Relaxed point defects in Li2SbIn3O8 (P4332)

Each is one defect in a periodic cell, named by the atoms that it adds and removes. Nearby atoms may have rearranged, and its site needn't be the most stable one. Unless it was free, the lattice is the bulk crystal's, which may come from another functional.

O in place of one In atom (In23Li16O65Sb8, charge -2, atomic moments summing to 0.9 μB), loosely relaxed in r2SCAN:
112
Lattice="8.9392 8.9392 0 8.9392 0 -8.9392 0 8.9392 -8.9392" pbc="T T T"
Li 15.707 15.586 -15.689
Li 11.157 11.135 -15.532
Sb 10.061 7.792 -14.54
O 8.054 7.86 -14.492
In 7.837 10.062 -14.48
In 14.48 12.265 -14.5
In 12.255 14.494 -14.47
O 10.019 9.809 -14.402
O 12.325 12.371 -14.267
O 14.469 14.49 -14.287
Li 4.477 8.927 -13.394
Li 13.37 8.942 -13.382
O 10.014 7.796 -12.516
O 9.435 12.113 -12.482
O 5.66 7.613 -12.253
In 7.837 7.806 -12.283
O 7.887 9.931 -12.343
O 14.543 12.547 -12.302
O 12.573 14.539 -12.281
Sb 14.566 14.55 -12.292
O 7.628 5.62 -12.249
In 10.019 9.972 -12.124
In 12.363 12.356 -12.063
O 10.272 13.115 -12.148
O 12.177 10.186 -12.023
Li 11.169 15.669 -11.161
Li 11.199 6.735 -11.148
Li 6.78 11.225 -11.1
Li 15.614 11.161 -11.131
O 5.661 5.65 -10.28
In 10.064 3.349 -10.055
O 7.76 7.736 -10.126
O 10.304 9.893 -10.058
In 7.981 14.417 -10.123
O 9.99 5.495 -9.964
In 7.848 5.601 -10.049
In 5.625 7.834 -10.027
In 14.554 7.789 -10.008
O 12.369 8.032 -9.975
O 3.418 8.055 -10.009
O 5.364 10.012 -10.004
O 14.291 9.969 -9.985
Sb 3.366 10.052 -10.041
Sb 12.242 10.089 -9.966
O 12.41 12.034 -10.003
O 10.015 14.74 -9.987
O 7.875 3.38 -9.826
O 7.707 12.332 -9.792
Li 8.981 9.016 -8.913
Li 13.39 13.344 -8.923
Li 4.576 13.368 -8.933
Li 8.975 17.753 -8.942
O 3.394 10.019 -8.036
O 12.348 9.984 -7.968
In 10.162 14.367 -7.97
O 7.86 5.349 -7.863
O 5.506 7.908 -7.887
O 14.467 7.869 -7.85
O 7.881 14.296 -7.875
O 7.788 1.335 -7.767
O 5.816 3.298 -7.772
Sb 7.815 3.337 -7.823
O 9.825 3.388 -7.842
In 10.077 5.582 -7.826
In 3.356 7.791 -7.819
In 12.328 7.774 -7.803
In 14.537 10.012 -7.795
In 5.585 10.059 -7.78
O 7.756 10.262 -7.751
Sb 7.863 12.291 -7.848
O 12.214 5.63 -7.687
O 3.343 5.653 -7.727
O 5.786 12.238 -7.717
O 1.186 7.768 -7.583
O 10.099 7.77 -7.587
O 9.801 12.32 -7.623
Li 6.676 6.725 -6.688
Li 11.109 11.186 -6.743
O 7.763 3.32 -5.828
O 7.716 12.233 -5.781
O 5.689 1.193 -5.647
In 5.56 3.335 -5.583
In 3.332 5.564 -5.591
O 1.181 5.801 -5.639
O 10.064 5.829 -5.637
O 3.134 7.784 -5.615
Sb 10.043 7.837 -5.59
O 12.052 7.767 -5.609
O 5.626 10.113 -5.622
In 7.786 10.082 -5.556
O 3.43 3.418 -5.494
O 8.037 7.879 -5.541
O 10.01 9.832 -5.529
O 5.525 5.55 -5.356
Li 8.705 4.677 -4.637
Li 8.934 13.391 -4.576
O 10.008 7.869 -3.588
In 3.347 3.352 -3.354
O 5.546 3.586 -3.401
O 3.559 5.538 -3.379
O 7.565 5.651 -3.352
O 7.901 9.988 -3.41
O 1.203 3.267 -3.259
Sb 5.566 5.598 -3.34
O 5.609 7.602 -3.319
In 7.811 7.846 -3.311
In 10.047 10.066 -3.348
O 3.323 1.163 -3.112
O 5.625 5.627 -1.357
O 1.356 1.142 -1.158
O 7.725 7.715 -1.203
O 3.31 3.12 -1.14

O in place of one In atom (In23Li16O65Sb8, charge -4, atomic moments summing to 0.9 μB), loosely relaxed in r2SCAN:
112
Lattice="8.9392 8.9392 0 8.9392 0 -8.9392 0 8.9392 -8.9392" pbc="T T T"
Li 15.717 15.67 -15.624
Li 10.878 11.365 -14.983
O 10.008 9.739 -14.594
Sb 10.051 7.816 -14.46
In 14.519 12.261 -14.487
In 12.366 14.555 -14.54
O 8.017 7.907 -14.397
In 7.968 10.164 -14.368
O 12.424 12.454 -14.409
O 14.544 14.517 -14.306
Li 8.931 4.513 -13.438
Li 4.559 8.932 -13.391
Li 9.012 13.468 -13.414
Li 13.275 8.981 -13.337
O 10.074 11.808 -13.105
O 10.007 7.637 -12.508
O 14.531 12.542 -12.339
O 12.571 14.521 -12.348
Sb 14.575 14.516 -12.29
O 7.637 5.628 -12.223
O 5.706 7.597 -12.218
In 7.945 7.933 -12.198
O 7.762 10.097 -12.198
In 12.024 12.335 -12.232
O 12.425 10.186 -12.052
O 9.933 13.324 -11.451
Li 11.179 6.784 -11.202
In 9.297 11.254 -11.225
Li 11.181 15.509 -11.217
Li 6.42 11.183 -11.144
Li 15.523 11.154 -11.141
O 5.663 5.617 -10.276
In 8.168 14.383 -10.292
In 7.873 5.577 -10.072
O 7.776 7.727 -10.069
Sb 3.366 9.99 -10.052
Sb 12.292 10.099 -10.116
O 12.333 12.055 -10.11
In 10.042 3.269 -9.98
O 10.008 5.439 -9.951
In 5.63 7.783 -10.02
In 14.579 7.759 -10.01
O 3.44 8.003 -10.029
O 12.379 8.032 -10.013
O 10.31 9.939 -10.02
O 14.359 9.946 -9.958
O 5.366 9.981 -10.024
O 7.773 12.191 -9.931
O 7.866 3.376 -9.792
O 10.014 15.2 -9.778
Li 9.33 17.114 -9.262
Li 13.35 13.313 -8.987
Li 9.021 8.926 -8.916
Li 4.558 13.399 -8.93
O 3.425 9.946 -8.075
O 12.384 10.011 -8.046
O 7.869 14.228 -8.043
O 7.854 5.384 -7.87
In 12.311 7.842 -7.863
O 5.504 7.873 -7.885
O 14.465 7.853 -7.856
Sb 7.859 12.258 -7.907
In 10.13 14.394 -7.878
O 5.773 3.335 -7.763
Sb 7.777 3.372 -7.776
O 9.795 3.418 -7.788
In 10.092 5.572 -7.825
In 3.334 7.755 -7.802
In 5.568 10.022 -7.79
In 14.573 10.004 -7.777
O 7.765 10.239 -7.812
O 5.826 12.215 -7.781
O 9.802 12.293 -7.789
O 7.751 1.413 -7.676
O 3.344 5.605 -7.716
O 12.236 5.687 -7.747
O 10.1 7.767 -7.602
O 1.189 7.677 -7.515
Li 11.14 11.174 -6.846
Li 6.669 6.671 -6.702
O 7.718 3.404 -5.779
O 7.764 12.234 -5.849
O 5.677 10.112 -5.66
O 5.737 1.195 -5.612
In 5.528 3.313 -5.581
In 3.306 5.555 -5.578
O 1.148 5.751 -5.64
O 10.146 5.833 -5.637
O 3.146 7.733 -5.6
Sb 10.068 7.826 -5.603
O 12.077 7.815 -5.647
O 8.054 7.873 -5.597
O 10.028 9.828 -5.554
In 7.821 10.077 -5.609
O 3.387 3.395 -5.479
O 5.484 5.522 -5.347
O 9.984 7.852 -3.613
O 7.895 9.971 -3.468
O 5.491 3.558 -3.39
O 3.546 5.512 -3.356
O 7.54 5.622 -3.435
In 7.75 7.83 -3.402
In 10.033 10.038 -3.354
In 3.293 3.347 -3.34
Sb 5.555 5.574 -3.338
O 5.579 7.575 -3.329
O 1.164 3.231 -3.208
O 3.323 1.143 -3.127
O 5.672 5.574 -1.367
O 7.719 7.647 -1.316
O 1.364 1.061 -1.181
O 3.292 3.066 -1.135

Li in place of one O atom (In24Li17O63Sb8, charge +1), loosely relaxed in r2SCAN:
112
Lattice="8.9392 8.9392 0 8.9392 0 -8.9392 0 8.9392 -8.9392" pbc="T T T"
Li 10.15 10.093 -16.848
Li 11.757 11.856 -16.092
Li 15.645 15.629 -15.603
Sb 10.06 8.017 -14.498
In 14.567 12.304 -14.478
In 12.311 14.553 -14.474
O 7.95 7.846 -14.44
In 7.688 9.982 -14.428
O 12.422 12.411 -14.435
O 14.486 14.496 -14.233
Li 8.91 4.529 -13.424
Li 8.921 13.365 -13.399
Li 13.382 17.837 -13.398
O 9.989 7.827 -12.407
In 7.826 7.75 -12.25
O 7.883 9.933 -12.323
In 12.264 12.245 -12.307
O 14.472 12.494 -12.293
O 12.501 14.449 -12.275
O 7.573 5.559 -12.171
O 5.62 7.567 -12.206
In 10.01 9.995 -12.163
O 10.124 12.137 -12.2
Sb 14.507 14.498 -12.222
O 12.228 10.07 -12.036
Li 11.152 6.717 -11.161
Li 15.611 11.154 -11.159
Li 11.172 15.625 -11.164
Li 6.693 11.187 -11.148
O 5.606 5.624 -10.217
In 10.04 3.398 -10.117
O 7.736 7.72 -10.093
In 14.493 7.779 -10.076
Sb 3.36 10.065 -10.064
O 12.253 12.049 -10.081
In 7.808 14.488 -10.097
In 7.806 5.582 -9.985
In 5.606 7.832 -10.022
O 12.308 8.032 -9.99
O 3.395 8.073 -9.986
O 5.35 10.031 -9.984
Sb 12.296 10.045 -10.023
O 14.306 9.976 -10.018
O 10.287 10.099 -10.025
In 10.078 12.321 -10.036
O 9.953 14.463 -9.987
O 9.959 5.504 -9.929
O 7.886 3.354 -9.78
O 7.871 12.306 -9.825
Li 8.945 8.939 -8.9
Li 13.373 13.396 -8.94
O 12.365 9.998 -8.028
O 3.331 10.095 -8.04
O 9.893 3.29 -7.85
O 5.509 7.929 -7.884
O 14.449 7.856 -7.918
O 7.822 14.315 -7.891
O 5.858 3.238 -7.779
Sb 7.854 3.297 -7.78
O 7.894 5.293 -7.8
In 10.073 5.576 -7.797
In 3.386 7.794 -7.806
In 12.306 7.779 -7.809
In 14.558 9.985 -7.82
In 5.594 10.059 -7.778
O 7.78 10.303 -7.769
O 5.806 12.266 -7.751
Sb 7.827 12.308 -7.815
O 9.824 12.396 -7.842
In 10.016 14.622 -7.836
O 7.9 1.279 -7.731
O 12.213 5.599 -7.7
O 3.227 5.669 -7.749
O 1.168 7.926 -7.689
O 10.106 7.757 -7.578
Li 6.693 6.695 -6.666
Li 11.16 11.185 -6.706
O 7.792 3.219 -5.783
O 7.808 12.267 -5.804
O 5.599 1.18 -5.675
O 1.126 5.995 -5.656
In 5.522 3.331 -5.623
In 3.289 5.604 -5.596
O 10.114 5.807 -5.599
O 3.183 7.802 -5.648
Sb 10.054 7.82 -5.576
O 12.066 7.789 -5.617
O 8.047 7.865 -5.573
In 7.822 10.068 -5.568
O 5.676 10.159 -5.646
O 3.386 3.452 -5.527
O 10.019 9.821 -5.523
O 5.507 5.523 -5.385
Li 4.461 8.908 -4.481
O 9.989 7.846 -3.568
In 3.314 3.339 -3.394
O 5.522 3.545 -3.428
O 3.552 5.519 -3.392
Sb 5.558 5.554 -3.383
In 7.782 7.797 -3.392
O 7.883 9.95 -3.42
O 1.173 3.249 -3.287
O 7.564 5.583 -3.341
O 5.603 7.559 -3.343
In 10.01 10.043 -3.327
O 3.275 1.154 -3.112
O 5.601 5.597 -1.375
O 7.684 7.68 -1.261
O 3.283 3.128 -1.151
O 1.326 1.145 -1.08
Li 8.842 8.696 -0.21
Li 4.549 4.513 -0.056

Li in place of one O atom (In24Li17O63Sb8, charge +3), loosely relaxed in r2SCAN:
112
Lattice="8.9392 8.9392 0 8.9392 0 -8.9392 0 8.9392 -8.9392" pbc="T T T"
Li 10.493 10.295 -16.504
Li 15.714 15.678 -15.709
Sb 10.071 7.822 -14.556
Li 9.923 11.943 -14.593
O 8.065 7.854 -14.488
O 9.995 9.877 -14.539
In 7.733 10.001 -14.478
In 14.806 12.378 -14.498
In 12.367 14.78 -14.444
O 14.481 14.47 -14.28
Li 13.399 8.937 -13.382
O 10.051 7.868 -12.553
O 10.305 12.216 -12.465
O 7.957 9.976 -12.357
O 14.497 12.524 -12.372
O 12.554 14.43 -12.354
O 5.663 7.594 -12.254
In 7.876 7.828 -12.262
In 10.098 10.031 -12.308
O 7.627 5.605 -12.229
Sb 14.586 14.556 -12.244
In 12.402 12.306 -12.091
O 12.296 10.156 -12.037
Li 11.209 6.692 -11.179
Li 6.693 11.195 -11.163
Li 15.699 11.125 -11.111
Li 11.122 15.733 -11.131
O 5.651 5.628 -10.265
O 7.784 7.728 -10.131
Sb 3.385 10.047 -10.083
O 10.276 10.146 -10.145
In 10.034 12.33 -10.144
In 10.106 3.374 -10.047
In 7.886 5.599 -10.018
In 14.509 7.836 -10.041
In 5.653 7.851 -10.014
O 3.437 8.039 -10.025
O 12.292 8.061 -9.994
O 5.386 10.028 -10.017
O 14.278 10.032 -9.988
Sb 12.275 10.059 -10.003
O 12.229 12.086 -10.012
O 9.962 14.453 -10.047
In 7.794 14.558 -10.045
O 10.028 5.496 -9.902
O 7.876 12.335 -9.868
O 7.918 3.382 -9.799
Li 4.481 4.478 -8.864
Li 8.919 8.952 -8.936
Li 4.506 13.402 -8.943
O 3.4 9.999 -8.076
O 12.315 10.02 -8.021
O 14.421 7.899 -7.887
O 5.559 7.957 -7.874
Sb 7.899 12.29 -7.859
O 9.877 12.353 -7.934
O 7.897 14.303 -7.88
In 10.105 14.551 -7.889
O 7.791 1.33 -7.762
Sb 7.813 3.337 -7.806
O 7.9 5.335 -7.83
In 10.095 5.564 -7.774
O 3.292 5.678 -7.754
In 3.432 7.794 -7.825
In 12.287 7.818 -7.822
In 14.51 10.045 -7.783
In 5.569 10.11 -7.8
O 7.771 10.294 -7.786
O 5.83 3.315 -7.733
O 9.845 3.329 -7.737
O 5.87 12.312 -7.721
O 12.246 5.617 -7.588
O 10.104 7.742 -7.559
O 1.179 7.862 -7.624
Li 6.711 6.718 -6.682
Li 11.19 11.199 -6.707
O 7.876 3.282 -5.781
O 7.946 12.252 -5.835
O 1.175 5.833 -5.68
O 5.64 1.222 -5.645
In 5.585 3.367 -5.554
In 3.354 5.577 -5.603
O 10.177 5.805 -5.55
O 3.13 7.809 -5.647
Sb 10.038 7.864 -5.564
O 12.057 7.907 -5.607
In 7.818 10.045 -5.588
O 5.633 10.287 -5.642
O 3.44 3.444 -5.503
O 8.04 7.861 -5.544
O 9.998 9.847 -5.527
O 5.546 5.566 -5.349
Li 0.111 4.473 -4.492
Li 4.444 0.084 -4.437
Li 8.837 4.766 -4.376
O 9.992 7.874 -3.563
In 3.343 3.359 -3.366
O 5.555 3.604 -3.385
O 3.558 5.553 -3.391
O 7.881 9.999 -3.439
Sb 5.554 5.612 -3.341
O 7.562 5.668 -3.279
O 5.603 7.62 -3.307
In 7.787 7.865 -3.326
In 10.023 10.095 -3.328
O 1.204 3.282 -3.242
O 3.294 1.163 -3.129
O 5.592 5.654 -1.332
O 7.707 7.756 -1.191
O 1.36 1.157 -1.088
O 3.332 3.115 -1.146
Li 8.848 8.861 -0.084

Li in place of one O atom (In24Li17O63Sb8, charge +2, atomic moments summing to 0.6 μB), loosely relaxed in r2SCAN:
112
Lattice="8.9392 8.9392 0 8.9392 0 -8.9392 0 8.9392 -8.9392" pbc="T T T"
Li 10.518 10.322 -16.482
Li 15.684 15.656 -15.662
Li 9.955 11.957 -14.572
Sb 10.072 7.831 -14.548
O 8.069 7.859 -14.485
O 9.995 9.884 -14.531
In 7.733 9.999 -14.479
In 14.648 12.365 -14.509
In 12.347 14.615 -14.451
O 14.519 14.52 -14.259
Li 13.399 8.942 -13.394
O 10.053 7.874 -12.547
O 7.94 9.974 -12.357
O 10.226 12.213 -12.429
In 7.877 7.828 -12.252
In 10.078 10.04 -12.289
In 12.388 12.294 -12.266
O 14.552 12.542 -12.326
O 12.571 14.483 -12.289
O 7.645 5.627 -12.209
O 5.684 7.611 -12.228
Sb 14.588 14.558 -12.236
O 12.276 10.124 -12.057
Li 11.214 6.707 -11.17
Li 6.702 11.198 -11.155
Li 11.178 15.698 -11.155
Li 15.682 11.169 -11.142
O 5.677 5.648 -10.243
In 10.104 3.375 -10.051
O 7.806 7.745 -10.113
Sb 3.395 10.045 -10.081
O 10.28 10.151 -10.128
O 12.238 12.092 -10.113
In 10.053 12.348 -10.149
In 7.89 5.608 -10.016
In 14.505 7.837 -10.04
In 5.668 7.852 -10.012
O 3.444 8.042 -10.024
O 12.3 8.07 -9.987
O 5.394 10.03 -10.012
O 14.287 10.034 -10.003
Sb 12.283 10.075 -10.031
O 9.961 14.471 -10.032
In 7.797 14.558 -10.045
O 10.03 5.495 -9.911
O 7.882 12.344 -9.859
O 7.924 3.384 -9.796
Li 4.482 4.485 -8.926
Li 8.946 8.964 -8.916
Li 4.498 13.397 -8.941
O 3.408 9.994 -8.076
O 12.326 10.039 -8.037
O 5.558 7.943 -7.873
O 14.437 7.911 -7.887
O 9.861 12.365 -7.916
O 7.884 14.314 -7.877
In 10.091 14.557 -7.88
O 7.794 1.334 -7.762
Sb 7.823 3.344 -7.806
O 7.906 5.341 -7.827
In 10.104 5.575 -7.782
O 3.285 5.671 -7.758
In 3.43 7.788 -7.832
In 12.301 7.819 -7.8
In 5.584 10.095 -7.791
In 14.513 10.053 -7.799
O 7.783 10.301 -7.779
O 5.848 12.298 -7.751
Sb 7.871 12.3 -7.845
O 5.837 3.321 -7.738
O 9.851 3.331 -7.74
O 12.242 5.637 -7.635
O 10.108 7.756 -7.555
O 1.18 7.865 -7.617
Li 6.722 6.722 -6.678
Li 11.179 11.195 -6.71
O 7.878 3.279 -5.781
O 7.857 12.267 -5.827
O 5.635 1.218 -5.654
O 1.171 5.837 -5.671
O 3.131 7.805 -5.65
In 5.588 3.362 -5.561
In 3.35 5.575 -5.608
O 10.135 5.791 -5.563
Sb 10.05 7.84 -5.557
O 12.063 7.812 -5.596
In 7.821 10.074 -5.573
O 5.648 10.237 -5.645
O 3.441 3.443 -5.506
O 8.047 7.875 -5.537
O 10.018 9.836 -5.519
O 5.544 5.563 -5.351
Li 0.047 4.478 -4.48
Li 4.449 0.027 -4.443
Li 8.833 4.735 -4.36
O 9.992 7.865 -3.555
In 3.34 3.355 -3.369
O 5.554 3.603 -3.39
O 3.558 5.55 -3.395
O 7.895 10 -3.425
Sb 5.555 5.614 -3.341
O 7.56 5.666 -3.282
O 5.6 7.619 -3.31
In 7.785 7.867 -3.331
In 10.034 10.08 -3.323
O 1.203 3.274 -3.248
O 3.305 1.158 -3.13
O 5.591 5.653 -1.335
O 3.333 3.114 -1.152
O 7.704 7.757 -1.194
O 1.369 1.159 -1.087
Li 8.842 8.868 -0.08

Li in place of one Sb atom (In24Li17O64Sb7, charge -4), loosely relaxed in r2SCAN:
112
Lattice="8.9392 8.9392 0 8.9392 0 -8.9392 0 8.9392 -8.9392" pbc="T T T"
Li 8.961 8.959 -17.861
Li 13.405 13.395 -17.771
Li 11.217 11.215 -15.603
Li 15.59 15.564 -15.571
O 8.07 7.879 -14.565
Sb 10.056 7.835 -14.53
O 10.033 9.837 -14.502
In 7.806 10.038 -14.491
O 12.353 12.35 -14.467
O 14.479 14.484 -14.525
In 14.554 12.399 -14.416
In 12.404 14.55 -14.42
Li 8.867 4.549 -13.356
Li 13.398 9.048 -13.415
Li 9.054 13.405 -13.423
Li 4.528 8.862 -13.331
O 10.026 7.877 -12.547
O 7.93 9.961 -12.382
In 7.711 7.717 -12.317
In 10.054 10.063 -12.293
O 14.486 12.287 -12.342
In 12.403 12.403 -12.265
O 12.288 14.476 -12.336
Li 14.535 14.543 -12.299
O 7.821 5.632 -12.249
O 5.636 7.813 -12.249
O 10.154 12.185 -12.205
O 12.239 10.086 -12.037
Li 11.247 15.587 -11.253
Li 11.065 6.716 -11.17
Li 6.711 11.061 -11.162
Li 15.566 11.244 -11.229
In 7.717 5.56 -10.174
In 5.564 7.705 -10.162
In 10.039 3.388 -10.077
O 5.632 5.631 -10.061
O 7.764 7.761 -10.117
O 10.278 10.082 -10.083
Sb 12.28 10.057 -10.054
In 10.08 12.311 -10.097
In 7.833 14.526 -10.055
O 9.964 5.497 -9.955
In 14.528 7.825 -10.047
O 12.322 8.037 -10.003
O 3.319 8.065 -10.001
O 5.335 10.021 -10.003
O 14.292 9.99 -10.005
Sb 3.352 10.052 -10.044
O 12.237 12.043 -10.019
O 9.962 14.456 -9.975
O 7.88 3.314 -9.813
O 7.88 12.319 -9.842
Li 4.549 4.525 -9.014
Li 8.901 8.898 -8.981
O 3.38 10.03 -8.043
O 12.339 9.998 -8.037
O 7.879 5.331 -7.858
O 5.499 7.925 -7.917
O 14.458 7.904 -7.919
O 9.844 12.337 -7.881
O 7.876 14.289 -7.889
O 7.778 1.331 -7.767
O 5.824 3.297 -7.759
Sb 7.837 3.348 -7.825
O 9.839 3.377 -7.849
In 10.066 5.587 -7.831
In 3.391 7.802 -7.842
In 12.314 7.782 -7.802
In 5.589 10.049 -7.816
In 14.529 10.039 -7.809
O 7.799 10.274 -7.796
O 5.844 12.236 -7.792
Sb 7.827 12.275 -7.822
In 10.072 14.526 -7.839
O 3.268 5.657 -7.727
O 12.188 5.674 -7.728
O 1.175 7.776 -7.608
O 10.085 7.796 -7.603
Li 6.719 6.708 -6.818
Li 11.153 11.15 -6.728
O 7.794 3.296 -5.805
O 7.86 12.235 -5.835
O 5.66 1.211 -5.673
O 5.677 10.15 -5.693
In 5.586 3.34 -5.594
In 3.349 5.582 -5.599
O 1.184 5.823 -5.641
O 10.09 5.841 -5.644
O 3.136 7.79 -5.643
Sb 10.058 7.825 -5.602
O 8.039 7.877 -5.561
O 12.046 7.856 -5.643
In 7.785 10.076 -5.567
O 3.439 3.435 -5.504
O 10.001 9.842 -5.543
O 5.541 5.551 -5.36
O 9.994 7.872 -3.589
In 3.342 3.345 -3.357
O 5.553 3.579 -3.401
O 3.582 5.538 -3.388
Sb 5.585 5.583 -3.355
In 7.828 7.832 -3.354
O 7.906 9.961 -3.423
In 10.041 10.069 -3.353
O 1.213 3.266 -3.283
O 7.59 5.621 -3.308
O 5.634 7.588 -3.319
O 3.3 1.178 -3.118
O 5.622 5.632 -1.35
O 1.335 1.172 -1.164
O 7.736 7.734 -1.207
O 3.298 3.132 -1.149

Li in place of one Sb atom (In24Li17O64Sb7, charge -3, atomic moments summing to 0.8 μB), loosely relaxed in r2SCAN:
112
Lattice="8.9392 8.9392 0 8.9392 0 -8.9392 0 8.9392 -8.9392" pbc="T T T"
Li 8.959 8.958 -17.862
Li 13.408 13.397 -17.79
Li 11.217 11.214 -15.603
Li 15.598 15.575 -15.584
O 8.065 7.877 -14.551
Sb 10.054 7.831 -14.53
O 10.032 9.836 -14.491
In 7.806 10.04 -14.497
O 14.485 14.494 -14.491
O 12.366 12.364 -14.449
In 14.561 12.393 -14.44
In 12.397 14.557 -14.442
Li 8.882 4.529 -13.369
Li 13.401 9.032 -13.413
Li 9.035 13.41 -13.425
Li 4.511 8.88 -13.35
O 10.012 7.87 -12.539
O 7.919 9.953 -12.377
O 7.79 5.617 -12.251
In 7.729 7.727 -12.322
O 5.625 7.786 -12.258
In 10.051 10.065 -12.293
O 14.5 12.321 -12.336
In 12.389 12.384 -12.263
O 12.321 14.486 -12.326
Li 14.541 14.533 -12.305
O 10.162 12.197 -12.21
O 12.246 10.101 -12.046
Li 11.083 6.711 -11.172
Li 6.705 11.08 -11.161
Li 15.586 11.23 -11.215
Li 11.231 15.605 -11.234
In 7.727 5.554 -10.154
In 10.042 3.384 -10.074
O 5.623 5.625 -10.09
In 5.557 7.715 -10.142
O 7.749 7.749 -10.135
O 10.279 10.084 -10.095
Sb 12.282 10.058 -10.054
In 10.076 12.311 -10.091
In 7.834 14.53 -10.054
O 9.956 5.501 -9.962
In 14.532 7.825 -10.047
O 12.321 8.042 -10.009
O 3.328 8.061 -10.001
O 5.341 10.005 -10.01
O 14.292 9.995 -10.01
Sb 3.351 10.051 -10.047
O 12.239 12.048 -10.035
O 9.966 14.454 -9.977
O 7.879 3.323 -9.815
O 7.879 12.318 -9.841
Li 4.536 4.514 -9
Li 8.901 8.896 -8.982
O 3.388 10.029 -8.043
O 12.337 10.004 -8.041
O 7.873 5.336 -7.864
O 5.503 7.918 -7.917
O 14.454 7.904 -7.918
O 9.843 12.335 -7.878
O 7.874 14.288 -7.886
O 7.779 1.333 -7.77
O 5.824 3.299 -7.762
Sb 7.835 3.347 -7.825
O 9.839 3.383 -7.848
In 10.067 5.585 -7.832
In 3.386 7.804 -7.836
In 12.311 7.788 -7.81
In 5.589 10.047 -7.814
In 14.527 10.039 -7.808
O 7.791 10.274 -7.798
O 5.84 12.24 -7.787
Sb 7.829 12.277 -7.824
In 10.073 14.526 -7.838
O 3.269 5.66 -7.729
O 12.195 5.672 -7.729
O 1.171 7.777 -7.604
O 10.084 7.788 -7.603
Li 6.718 6.703 -6.797
Li 11.155 11.152 -6.724
O 7.796 3.296 -5.807
O 7.851 12.235 -5.833
O 5.662 1.207 -5.67
O 5.673 10.161 -5.683
In 5.585 3.338 -5.594
In 3.348 5.581 -5.6
O 1.179 5.822 -5.637
O 10.105 5.835 -5.636
O 3.131 7.792 -5.638
Sb 10.061 7.825 -5.6
O 12.05 7.847 -5.645
O 8.044 7.874 -5.56
In 7.79 10.072 -5.571
O 3.437 3.434 -5.504
O 10.004 9.838 -5.544
O 5.539 5.549 -5.359
O 9.998 7.87 -3.588
In 3.34 3.345 -3.358
O 5.552 3.579 -3.402
O 3.582 5.537 -3.39
Sb 5.587 5.585 -3.354
In 7.827 7.832 -3.35
O 7.905 9.963 -3.427
In 10.042 10.07 -3.353
O 1.21 3.267 -3.28
O 7.592 5.621 -3.306
O 5.635 7.591 -3.319
O 3.304 1.173 -3.118
O 5.623 5.633 -1.349
O 1.337 1.169 -1.162
O 7.739 7.737 -1.204
O 3.3 3.128 -1.147

Li in place of one In atom (In23Li17O64Sb8, charge -2), loosely relaxed in r2SCAN:
112
Lattice="8.9392 8.9392 0 8.9392 0 -8.9392 0 8.9392 -8.9392" pbc="T T T"
Li 15.69 15.6 -15.681
Li 11.164 11.171 -15.585
Sb 10.055 7.823 -14.528
O 8.044 7.862 -14.503
O 10.002 9.828 -14.47
In 7.809 10.052 -14.515
In 14.501 12.272 -14.52
In 12.294 14.512 -14.539
O 12.364 12.385 -14.419
O 14.482 14.498 -14.303
Li 13.36 8.974 -13.364
Li 8.964 13.374 -13.369
Li 13.41 17.867 -13.415
O 9.996 7.871 -12.524
O 7.848 9.965 -12.381
O 5.637 7.596 -12.258
In 7.827 7.833 -12.287
O 14.459 12.532 -12.333
O 12.52 14.528 -12.336
Sb 14.517 14.524 -12.299
O 7.591 5.618 -12.249
In 9.989 10.16 -12.212
O 10.081 12.243 -12.245
In 12.163 12.351 -12.219
O 12.238 10.121 -12.065
Li 11.186 6.779 -11.176
Li 15.569 11.174 -11.164
Li 6.772 11.22 -11.117
Li 11.142 15.596 -11.146
O 5.623 5.641 -10.29
In 10.057 3.368 -10.072
In 7.829 5.603 -10.063
O 7.738 7.74 -10.14
O 10.277 10.02 -10.093
Sb 3.355 10.058 -10.051
O 12.258 12.067 -10.076
Li 10.053 12.343 -10.111
In 7.942 14.446 -10.121
O 9.974 5.51 -9.982
In 5.6 7.826 -10.047
In 14.544 7.811 -10.035
O 3.393 8.058 -10.007
O 12.347 8.052 -10.002
O 5.356 10.013 -10.021
O 14.287 9.998 -10.015
Sb 12.233 10.106 -10.049
O 10.025 14.475 -10.012
O 7.87 3.391 -9.832
O 7.857 12.302 -9.833
Li 8.985 9.029 -8.967
Li 13.334 13.355 -8.993
Li 4.541 13.4 -8.94
Li 8.947 17.818 -8.939
O 3.4 10.026 -8.047
O 12.342 10.014 -8.026
O 9.827 3.402 -7.862
O 7.858 5.359 -7.874
O 5.509 7.909 -7.905
O 14.455 7.893 -7.887
Sb 7.879 12.281 -7.871
O 7.868 14.297 -7.892
In 10.117 14.45 -7.927
O 7.776 1.345 -7.795
O 5.818 3.319 -7.781
Sb 7.819 3.351 -7.824
In 10.072 5.594 -7.839
In 3.364 7.806 -7.816
In 12.305 7.821 -7.835
In 14.516 10.043 -7.831
In 5.6 10.057 -7.806
O 7.773 10.257 -7.774
O 5.825 12.243 -7.765
O 9.834 12.329 -7.781
O 3.319 5.672 -7.732
O 12.214 5.668 -7.747
O 1.169 7.765 -7.595
O 10.09 7.773 -7.592
Li 11.131 11.205 -6.788
Li 6.701 6.708 -6.692
O 7.779 3.305 -5.824
O 7.761 12.236 -5.816
O 5.663 1.2 -5.68
O 5.656 10.121 -5.655
In 5.569 3.342 -5.596
In 3.336 5.575 -5.601
O 1.17 5.818 -5.636
O 10.104 5.82 -5.633
O 3.126 7.792 -5.626
Sb 10.055 7.824 -5.589
O 12.063 7.787 -5.637
O 8.048 7.874 -5.551
In 7.807 10.072 -5.579
O 3.43 3.429 -5.505
O 10.021 9.826 -5.534
O 5.529 5.552 -5.366
Li 8.923 13.408 -4.544
O 10.009 7.864 -3.585
In 3.346 3.354 -3.367
O 5.549 3.583 -3.41
O 3.578 5.542 -3.387
Sb 5.59 5.593 -3.355
O 7.588 5.629 -3.356
O 7.899 9.981 -3.427
In 10.042 10.068 -3.355
O 1.201 3.272 -3.274
O 5.627 7.597 -3.323
In 7.817 7.833 -3.335
O 3.315 1.166 -3.121
O 5.649 5.625 -1.362
O 1.347 1.156 -1.164
O 3.304 3.126 -1.154
O 7.743 7.709 -1.21
